Relaxed surfaces of Eu2Ru2O7 (Fd-3m)

Miller indices refer to the conventional cell with roughly a = 10.3 Å. A slab's termination, or an adsorbate's site, needn't be the most stable one. Unless it was free, the lattice is the bulk crystal's, which may come from another functional.

A (111) slab with C added as an adsorbate (1 C, 8 Eu, 28 O and 8 Ru atoms, net moment 50 μB), relaxed in RPBE with the first 30 atoms held:
45
Lattice="7.3968 0 0 -3.6839 6.4142 0 0 0 26.0466" pbc="T T F"
O -1.854 3.658 6.624
O -3.308 6.197 6.595
O -0.383 6.2 6.624
O 1.861 3.204 6.833
Ru -1.855 5.356 7.418
Eu 0.035 2.176 7.564
Eu 3.663 2.161 7.576
Eu 1.843 5.301 7.564
O 5.554 1.067 8.277
O -0.315 4.464 8.623
O 1.838 0.644 8.667
O 4.07 4.5 8.667
O 3.344 2.346 10.098
O 0.382 2.363 10.112
O 1.855 4.906 10.112
Ru 1.848 1.071 10.563
Eu 5.546 1.071 10.563
Ru 0.006 4.278 10.563
Ru 3.704 4.278 10.563
O -1.843 3.651 11.013
O -3.333 6.211 11.028
O -0.371 6.194 11.013
O 1.857 1.509 12.519
O 0.382 4.06 12.522
O 3.33 4.052 12.519
O 5.546 1.071 12.83
Eu 0 0 13.582
Eu 3.698 0 13.582
Eu -1.842 3.207 13.582
Ru 1.856 3.207 13.582
O 3.294 2.375 14.54
O -1.837 5.345 14.497
O 0.344 2.311 14.578
O 1.88 4.965 14.578
O 4.083 0.164 16.272
O 7.019 0.219 16.291
O 5.604 2.792 16.272
Ru 0.106 2.156 16.477
Ru 1.897 5.249 16.477
Eu -1.817 5.333 16.752
O 0.466 4.012 16.912
Ru 3.744 2.115 17.013
O 1.79 1.504 17.132
O 3.3 4.113 17.132
C 4.211 1.844 18.587

A (111) slab with C added as an adsorbate (1 C, 8 Eu, 28 O and 8 Ru atoms, net moment 52.2 μB), relaxed in RPBE with the first 32 atoms held:
45
Lattice="7.3968 0 0 -3.6839 6.4142 0 0 0 26.0466" pbc="T T F"
O 1.842 1.551 6.596
O 0.407 4.046 6.588
O 3.286 4.044 6.596
Eu -1.84 5.347 6.8
Ru 0.063 2.18 7.045
Ru 3.632 2.179 7.029
Ru 1.854 5.274 7.045
O 4.075 0.221 7.145
O 5.55 2.771 7.145
O 7.023 0.217 7.173
O 3.374 2.329 8.944
O 0.341 2.339 8.96
O 1.855 4.954 8.96
O -1.835 5.344 9.024
Eu 0 0 9.964
Eu 3.698 0 9.964
Eu -1.842 3.207 9.964
Ru 1.856 3.207 9.964
O 5.546 1.071 10.717
O 1.857 1.509 11.028
O 0.382 4.06 11.025
O 3.33 4.052 11.028
O -1.843 3.651 12.533
O -3.333 6.211 12.519
O -0.371 6.194 12.533
Ru 1.848 1.071 12.984
Eu 5.546 1.071 12.984
Ru 0.006 4.278 12.984
Ru 3.704 4.278 12.984
O 3.344 2.346 13.449
O 0.382 2.363 13.434
O 1.855 4.906 13.434
O 3.962 4.409 14.935
O 1.891 0.673 15.093
O -0.261 4.497 15.134
O 5.451 1.015 15.338
Eu 3.655 2.211 15.802
Eu 1.932 5.281 15.81
Eu -0.064 2.102 15.924
Ru -2.01 5.23 16.072
O -1.924 3.534 16.99
O -3.456 6.166 16.995
O 1.748 2.177 18.466
C 1.447 1.413 19.319
O 1.172 0.697 20.199

A (111) slab (8 Eu, 28 O and 8 Ru atoms, net moment 50.2 μB), relaxed in RPBE with the first 30 atoms held:
44
Lattice="7.3968 0 0 -3.6839 6.4142 0 0 0 26.0466" pbc="T T F"
O -1.854 3.658 6.624
O -3.308 6.197 6.595
O -0.383 6.2 6.624
O 1.861 3.204 6.833
Ru -1.855 5.356 7.418
Eu 0.035 2.176 7.564
Eu 3.663 2.161 7.576
Eu 1.843 5.301 7.564
O 5.554 1.067 8.277
O -0.315 4.464 8.623
O 1.838 0.644 8.667
O 4.07 4.5 8.667
O 3.344 2.346 10.098
O 0.382 2.363 10.112
O 1.855 4.906 10.112
Ru 1.848 1.071 10.563
Eu 5.546 1.071 10.563
Ru 0.006 4.278 10.563
Ru 3.704 4.278 10.563
O -1.843 3.651 11.013
O -3.333 6.211 11.028
O -0.371 6.194 11.013
O 1.857 1.509 12.519
O 0.382 4.06 12.522
O 3.33 4.052 12.519
O 5.546 1.071 12.83
Eu 0 0 13.582
Eu 3.698 0 13.582
Eu -1.842 3.207 13.582
Ru 1.856 3.207 13.582
O -1.835 5.344 14.529
O 0.343 2.34 14.59
O 3.373 2.329 14.605
O 1.855 4.952 14.59
O 4.072 0.225 16.416
O 7.013 0.222 16.375
O 5.546 2.771 16.416
Ru 0.059 2.181 16.503
Ru 3.629 2.181 16.522
Ru 1.851 5.278 16.503
Eu -1.838 5.345 16.753
O 1.838 1.556 16.952
O 0.401 4.05 16.952
O 3.279 4.046 16.952

A (111) slab with H added as an adsorbate (8 Eu, 1 H, 28 O and 8 Ru atoms, net moment 50.9 μB), relaxed in RPBE with the first 32 atoms held:
45
Lattice="7.3968 0 0 -3.6839 6.4142 0 0 0 26.0466" pbc="T T F"
O 1.842 1.551 6.596
O 0.407 4.046 6.588
O 3.286 4.044 6.596
Eu -1.84 5.347 6.8
Ru 0.063 2.18 7.045
Ru 3.632 2.179 7.029
Ru 1.854 5.274 7.045
O 4.075 0.221 7.145
O 5.55 2.771 7.145
O 7.023 0.217 7.173
O 3.374 2.329 8.944
O 0.341 2.339 8.96
O 1.855 4.954 8.96
O -1.835 5.344 9.024
Eu 0 0 9.964
Eu 3.698 0 9.964
Eu -1.842 3.207 9.964
Ru 1.856 3.207 9.964
O 5.546 1.071 10.717
O 1.857 1.509 11.028
O 0.382 4.06 11.025
O 3.33 4.052 11.028
O -1.843 3.651 12.533
O -3.333 6.211 12.519
O -0.371 6.194 12.533
Ru 1.848 1.071 12.984
Eu 5.546 1.071 12.984
Ru 0.006 4.278 12.984
Ru 3.704 4.278 12.984
O 3.344 2.346 13.449
O 0.382 2.363 13.434
O 1.855 4.906 13.434
O 1.842 0.692 14.917
O 4.032 4.473 14.916
O -0.279 4.444 14.958
O 5.552 1.068 15.285
Eu 3.682 2.149 15.919
Eu 0.013 2.153 15.944
Eu 1.856 5.331 15.943
Ru -1.843 5.349 16.148
O -1.848 3.641 16.943
O -0.365 6.208 16.942
O -3.317 6.199 16.962
O 1.862 3.205 17.181
H 1.876 3.197 18.149

A (111) slab with OH added as an adsorbate (8 Eu, 1 H, 29 O and 8 Ru atoms, net moment 50.5 μB), relaxed in RPBE with the first 30 atoms held:
46
Lattice="7.3968 0 0 -3.6839 6.4142 0 0 0 26.0466" pbc="T T F"
O -1.854 3.658 6.624
O -3.308 6.197 6.595
O -0.383 6.2 6.624
O 1.861 3.204 6.833
Ru -1.855 5.356 7.418
Eu 0.035 2.176 7.564
Eu 3.663 2.161 7.576
Eu 1.843 5.301 7.564
O 5.554 1.067 8.277
O -0.315 4.464 8.623
O 1.838 0.644 8.667
O 4.07 4.5 8.667
O 3.344 2.346 10.098
O 0.382 2.363 10.112
O 1.855 4.906 10.112
Ru 1.848 1.071 10.563
Eu 5.546 1.071 10.563
Ru 0.006 4.278 10.563
Ru 3.704 4.278 10.563
O -1.843 3.651 11.013
O -3.333 6.211 11.028
O -0.371 6.194 11.013
O 1.857 1.509 12.519
O 0.382 4.06 12.522
O 3.33 4.052 12.519
O 5.546 1.071 12.83
Eu 0 0 13.582
Eu 3.698 0 13.582
Eu -1.842 3.207 13.582
Ru 1.856 3.207 13.582
O -1.836 5.348 14.504
O 0.338 2.342 14.554
O 1.856 4.953 14.559
O 3.327 2.359 14.657
O 5.567 2.765 16.238
O 4.093 0.199 16.261
O 7.027 0.209 16.313
Ru 0.073 2.156 16.454
Ru 1.877 5.264 16.463
Ru 3.684 2.145 16.637
Eu -1.801 5.326 16.749
O 1.835 1.542 16.945
O 0.42 4.029 16.907
O 3.29 4.051 16.978
O 4.157 1.848 18.542
H 3.579 2.404 19.094
